Relaxed structures from a DFT study of CCHCCHCO adsorbed on Rh(111)

They can include metastable forms and reference structures, such as a clean host or a free molecule. Learned potentials proposed many of the starting structures, and made any amorphous part.

A slab (C5H2ORh64), relaxed in rev-vdW-DF2 with the first 32 atoms held:
72
Lattice="10.7803 0 0 -5.3901 9.336 0 0 0 22.5" pbc="T T F"
Rh 0 1.556 6
Rh 2.695 1.556 6
Rh 5.39 1.556 6
Rh 8.085 1.556 6
Rh -1.347 3.89 6
Rh 1.347 3.89 6
Rh 4.043 3.89 6
Rh 6.738 3.89 6
Rh -2.695 6.224 6
Rh 0 6.224 6
Rh 2.695 6.224 6
Rh 5.39 6.224 6
Rh -4.043 8.558 6
Rh -1.348 8.558 6
Rh 1.348 8.558 6
Rh 4.043 8.558 6
Rh 1.347 0.778 8.2
Rh 4.043 0.778 8.2
Rh 6.738 0.778 8.2
Rh 9.433 0.778 8.2
Rh 0 3.112 8.2
Rh 2.695 3.112 8.2
Rh 5.39 3.112 8.2
Rh 8.085 3.112 8.2
Rh -1.347 5.446 8.2
Rh 1.347 5.446 8.2
Rh 4.043 5.446 8.2
Rh 6.738 5.446 8.2
Rh -2.695 7.78 8.2
Rh 0 7.78 8.2
Rh 2.695 7.78 8.2
Rh 5.39 7.78 8.2
Rh 5.37 9.33 10.345
Rh 1.342 2.34 10.362
Rh 4.034 2.345 10.371
Rh 6.721 2.337 10.361
Rh 9.419 2.333 10.358
Rh -2.699 4.673 10.371
Rh 0.002 4.678 10.373
Rh 2.698 4.699 10.394
Rh 5.393 4.691 10.385
Rh -1.346 7.01 10.353
Rh 1.345 7.011 10.368
Rh 4.04 7 10.399
Rh 6.727 7.008 10.353
Rh -2.703 9.325 10.365
Rh -0.005 9.326 10.371
Rh 2.691 9.324 10.361
Rh 8.055 1.546 12.526
Rh -0.02 1.568 12.536
Rh 2.678 1.582 12.539
Rh 5.368 1.558 12.536
Rh -1.342 3.845 12.521
Rh 1.354 3.87 12.521
Rh 4.06 3.899 12.54
Rh 6.741 3.853 12.526
Rh 4.005 8.601 12.519
Rh -2.648 6.155 12.559
Rh 0.015 6.164 12.583
Rh 2.745 6.224 12.644
Rh -1.39 8.623 12.606
Rh 1.301 8.577 12.635
Rh -4.068 8.663 12.576
Rh 5.408 6.241 12.695
C -3.959 7.144 13.783
C 1.001 7.27 14.176
C -1.542 7.394 14.19
O 2.102 6.761 14.607
C -2.819 6.862 14.621
C -0.295 6.847 14.673
H -0.295 6.094 15.475
H -2.885 6.168 15.47

A slab (C5H2ORh64), relaxed in rev-vdW-DF2 with the first 32 atoms held:
72
Lattice="10.7803 0 0 -5.3901 9.336 0 0 0 22.5" pbc="T T F"
Rh 0 1.556 6
Rh 2.695 1.556 6
Rh 5.39 1.556 6
Rh 8.085 1.556 6
Rh -1.347 3.89 6
Rh 1.347 3.89 6
Rh 4.043 3.89 6
Rh 6.738 3.89 6
Rh -2.695 6.224 6
Rh 0 6.224 6
Rh 2.695 6.224 6
Rh 5.39 6.224 6
Rh -4.043 8.558 6
Rh -1.348 8.558 6
Rh 1.348 8.558 6
Rh 4.043 8.558 6
Rh 1.347 0.778 8.2
Rh 4.043 0.778 8.2
Rh 6.738 0.778 8.2
Rh 9.433 0.778 8.2
Rh 0 3.112 8.2
Rh 2.695 3.112 8.2
Rh 5.39 3.112 8.2
Rh 8.085 3.112 8.2
Rh -1.347 5.446 8.2
Rh 1.347 5.446 8.2
Rh 4.043 5.446 8.2
Rh 6.738 5.446 8.2
Rh -2.695 7.78 8.2
Rh 0 7.78 8.2
Rh 2.695 7.78 8.2
Rh 5.39 7.78 8.2
Rh 0.002 9.333 10.347
Rh 0.003 0.015 10.419
Rh -1.343 2.333 10.388
Rh 1.338 2.341 10.376
Rh 4.026 2.331 10.366
Rh 6.739 2.329 10.356
Rh -0.002 4.674 10.368
Rh 2.682 4.667 10.357
Rh 5.383 4.67 10.361
Rh 8.085 4.663 10.367
Rh -1.348 7.008 10.352
Rh 1.336 6.998 10.365
Rh 4.033 7 10.365
Rh 6.732 7.008 10.375
Rh -2.709 9.334 10.378
Rh 2.695 9.33 10.366
Rh 5.377 1.545 12.521
Rh 8.043 1.52 12.527
Rh 2.696 1.6 12.535
Rh 4 3.893 12.529
Rh 6.671 3.854 12.518
Rh 2.648 6.219 12.532
Rh 5.314 6.198 12.531
Rh 1.321 8.548 12.521
Rh 4.039 8.533 12.536
Rh 0.014 1.497 12.629
Rh -1.425 3.85 12.583
Rh 1.301 3.916 12.642
Rh -2.774 6.142 12.569
Rh -0.013 6.264 12.61
Rh -1.347 8.622 12.595
Rh -4.047 8.539 12.741
C -2.558 7.748 13.837
C 0.042 3.495 14.193
C -1.143 5.751 14.197
O 0.15 2.292 14.628
C -2.253 6.587 14.631
C -0.982 4.403 14.685
H -1.628 4.022 15.49
H -2.888 6.283 15.474

A slab (C5H2ORh64), relaxed in rev-vdW-DF2 with the first 32 atoms held:
72
Lattice="10.7803 0 0 -5.3901 9.336 0 0 0 22.5" pbc="T T F"
Rh 0 1.556 6
Rh 2.695 1.556 6
Rh 5.39 1.556 6
Rh 8.085 1.556 6
Rh -1.347 3.89 6
Rh 1.347 3.89 6
Rh 4.043 3.89 6
Rh 6.738 3.89 6
Rh -2.695 6.224 6
Rh 0 6.224 6
Rh 2.695 6.224 6
Rh 5.39 6.224 6
Rh -4.043 8.558 6
Rh -1.348 8.558 6
Rh 1.348 8.558 6
Rh 4.043 8.558 6
Rh 1.347 0.778 8.2
Rh 4.043 0.778 8.2
Rh 6.738 0.778 8.2
Rh 9.433 0.778 8.2
Rh 0 3.112 8.2
Rh 2.695 3.112 8.2
Rh 5.39 3.112 8.2
Rh 8.085 3.112 8.2
Rh -1.347 5.446 8.2
Rh 1.347 5.446 8.2
Rh 4.043 5.446 8.2
Rh 6.738 5.446 8.2
Rh -2.695 7.78 8.2
Rh 0 7.78 8.2
Rh 2.695 7.78 8.2
Rh 5.39 7.78 8.2
Rh 2.674 9.334 10.347
Rh 1.342 2.335 10.368
Rh 4.026 2.334 10.362
Rh 6.725 2.333 10.362
Rh 9.422 2.338 10.367
Rh -2.699 4.682 10.376
Rh -0.003 4.676 10.367
Rh 2.698 4.688 10.383
Rh 5.388 4.672 10.37
Rh -4.036 7.007 10.357
Rh -1.35 7.009 10.39
Rh 1.349 7.007 10.378
Rh 4.035 7.008 10.351
Rh -2.693 9.323 10.38
Rh -0.007 9.325 10.361
Rh 5.379 9.325 10.365
Rh 5.362 1.548 12.525
Rh -0.022 1.588 12.537
Rh 2.671 1.562 12.538
Rh 8.062 1.565 12.539
Rh -1.347 3.89 12.53
Rh 1.354 3.906 12.534
Rh 4.043 3.853 12.524
Rh 6.743 3.85 12.524
Rh 0.04 6.212 12.548
Rh 1.292 8.585 12.526
Rh 5.442 6.149 12.554
Rh -2.654 6.192 12.626
Rh -4.095 8.623 12.586
Rh 4.009 8.658 12.574
Rh 2.694 6.234 12.688
Rh -1.388 8.554 12.691
C 4.113 7.125 13.77
C -4.264 7.397 14.163
C -2.978 6.942 14.638
C 5.253 6.853 14.61
C -1.81 7.855 14.552
O -1.007 8.088 15.424
H -2.928 6.208 15.459
H 5.198 6.173 15.47

A slab (C5H2ORh64), relaxed in rev-vdW-DF2 with the first 32 atoms held:
72
Lattice="10.7803 0 0 -5.3901 9.336 0 0 0 22.5" pbc="T T F"
Rh 0 1.556 6
Rh 2.695 1.556 6
Rh 5.39 1.556 6
Rh 8.085 1.556 6
Rh -1.347 3.89 6
Rh 1.347 3.89 6
Rh 4.043 3.89 6
Rh 6.738 3.89 6
Rh -2.695 6.224 6
Rh 0 6.224 6
Rh 2.695 6.224 6
Rh 5.39 6.224 6
Rh -4.043 8.558 6
Rh -1.348 8.558 6
Rh 1.348 8.558 6
Rh 4.043 8.558 6
Rh 1.347 0.778 8.2
Rh 4.043 0.778 8.2
Rh 6.738 0.778 8.2
Rh 9.433 0.778 8.2
Rh 0 3.112 8.2
Rh 2.695 3.112 8.2
Rh 5.39 3.112 8.2
Rh 8.085 3.112 8.2
Rh -1.347 5.446 8.2
Rh 1.347 5.446 8.2
Rh 4.043 5.446 8.2
Rh 6.738 5.446 8.2
Rh -2.695 7.78 8.2
Rh 0 7.78 8.2
Rh 2.695 7.78 8.2
Rh 5.39 7.78 8.2
Rh 2.697 0.001 10.348
Rh -4.043 7.007 10.35
Rh 8.089 0 10.379
Rh 10.768 -0.001 10.376
Rh 1.332 2.333 10.365
Rh 4.041 2.331 10.357
Rh 6.741 2.341 10.389
Rh 9.423 2.345 10.373
Rh -2.696 4.674 10.385
Rh -0.019 4.667 10.363
Rh 2.689 4.669 10.366
Rh 5.398 4.66 10.381
Rh -1.356 7 10.362
Rh 1.335 6.995 10.367
Rh 4.039 7.003 10.372
Rh 0 9.333 10.367
Rh 2.68 1.546 12.524
Rh 5.369 1.536 12.53
Rh 8.081 1.514 12.535
Rh -0.023 1.613 12.536
Rh 1.312 3.89 12.53
Rh 3.984 3.852 12.523
Rh -0.043 6.232 12.529
Rh 2.62 6.202 12.531
Rh 1.348 8.542 12.537
Rh -1.37 8.559 12.523
Rh 6.694 3.841 12.625
Rh 5.307 6.143 12.566
Rh -2.713 6.278 12.593
Rh -4.05 8.633 12.591
Rh -1.399 3.906 12.699
Rh 4.024 8.557 12.725
C 5.504 7.762 13.823
C 6.931 5.792 14.175
C -2.22 3.899 14.554
C 5.814 6.606 14.622
C 7.187 4.457 14.655
O -1.615 3.319 15.425
H 6.583 4.043 15.477
H 5.194 6.299 15.473

A slab (C5H2ORh64), relaxed in rev-vdW-DF2 with the first 32 atoms held:
72
Lattice="10.7803 0 0 -5.3901 9.336 0 0 0 22.5" pbc="T T F"
Rh 0 1.556 6
Rh 2.695 1.556 6
Rh 5.39 1.556 6
Rh 8.085 1.556 6
Rh -1.347 3.89 6
Rh 1.347 3.89 6
Rh 4.043 3.89 6
Rh 6.738 3.89 6
Rh -2.695 6.224 6
Rh 0 6.224 6
Rh 2.695 6.224 6
Rh 5.39 6.224 6
Rh -4.043 8.558 6
Rh -1.348 8.558 6
Rh 1.348 8.558 6
Rh 4.043 8.558 6
Rh 1.347 0.778 8.2
Rh 4.043 0.778 8.2
Rh 6.738 0.778 8.2
Rh 9.433 0.778 8.2
Rh 0 3.112 8.2
Rh 2.695 3.112 8.2
Rh 5.39 3.112 8.2
Rh 8.085 3.112 8.2
Rh -1.347 5.446 8.2
Rh 1.347 5.446 8.2
Rh 4.043 5.446 8.2
Rh 6.738 5.446 8.2
Rh -2.695 7.78 8.2
Rh 0 7.78 8.2
Rh 2.695 7.78 8.2
Rh 5.39 7.78 8.2
Rh 2.689 0.001 10.354
Rh 5.387 -0.001 10.363
Rh 10.776 0.005 10.373
Rh -1.346 2.335 10.361
Rh 1.331 2.325 10.383
Rh 4.03 2.327 10.365
Rh 6.746 2.32 10.376
Rh -0.004 4.656 10.367
Rh 2.681 4.667 10.363
Rh 5.389 4.669 10.359
Rh 8.078 4.668 10.37
Rh -1.359 6.998 10.364
Rh 1.343 7.007 10.362
Rh 4.04 7.012 10.376
Rh 6.729 7.01 10.364
Rh 2.713 9.334 10.395
Rh 2.684 1.544 12.539
Rh 5.358 1.552 12.532
Rh 1.358 3.889 12.528
Rh 4.022 3.876 12.524
Rh 6.684 3.901 12.521
Rh -2.694 6.221 12.545
Rh 0.001 6.226 12.528
Rh 2.669 6.212 12.525
Rh 5.366 6.182 12.521
Rh 1.302 8.539 12.536
Rh -1.357 8.558 12.521
Rh 8.003 1.54 12.598
Rh -1.37 3.986 12.609
Rh -4.011 8.52 12.612
Rh 0.04 1.511 12.7
Rh 4.015 8.491 12.674
C -1.423 2.51 13.778
C 9.937 0.443 14.243
C 6.178 7.913 14.437
C 8.976 1.45 14.642
C 4.863 8.499 14.751
O -3.957 7.153 15.14
H 8.348 1.48 15.538
H 4.295 8.055 15.581
